Relaxed crystal structures

VPtSi (Pnma), relaxed in r2SCAN:
{"group": "Pnma", "cell": {"a": 6.208, "b": 3.852, "c": 7.228}, "sites": [["V", "4c", 0.0284, 0.25, 0.1745], ["Pt", "4c", 0.1513, 0.25, 0.5651], ["Si", "4c", 0.2596, 0.25, 0.8768]]}

TiPtBe (Pnma), relaxed in r2SCAN:
{"group": "Pnma", "cell": {"a": 5.882, "b": 4.096, "c": 6.774}, "sites": [["Ti", "4c", 0.0063, 0.25, 0.1982], ["Be", "4c", 0.163, 0.25, 0.568], ["Pt", "4c", 0.2674, 0.25, 0.8998]]}

VPtBe (P63/mmc), no spin, relaxed in r2SCAN:
{"group": "P6_3/mmc", "cell": {"a": 4.174, "c": 4.784}, "sites": [["V", "2a", 0, 0, 0], ["Pt", "2c", "1/3", "2/3", 0.25], ["Be", "2d", "1/3", "2/3", 0.75]]}

MoPtSi (Pnma), relaxed in r2SCAN:
{"group": "Pnma", "cell": {"a": 6.026, "b": 3.974, "c": 7.23}, "sites": [["Mo", "4c", 0.0299, 0.25, 0.1719], ["Pt", "4c", 0.1459, 0.25, 0.5699], ["Si", "4c", 0.247, 0.25, 0.8851]]}

TiPtAs (Pnma), relaxed in r2SCAN:
{"group": "Pnma", "cell": {"a": 6.347, "b": 3.999, "c": 7.495}, "sites": [["Ti", "4c", 0.0339, 0.25, 0.1796], ["Pt", "4c", 0.1441, 0.25, 0.5663], ["As", "4c", 0.2365, 0.25, 0.8824]]}

ScTiPt (Pnma), relaxed in r2SCAN:
{"group": "Pnma", "cell": {"a": 6.527, "b": 4.427, "c": 7.709}, "sites": [["Sc", "4c", 0.0149, 0.25, 0.1836], ["Ti", "4c", 0.1501, 0.25, 0.5779], ["Pt", "4c", 0.2665, 0.25, 0.9042]]}
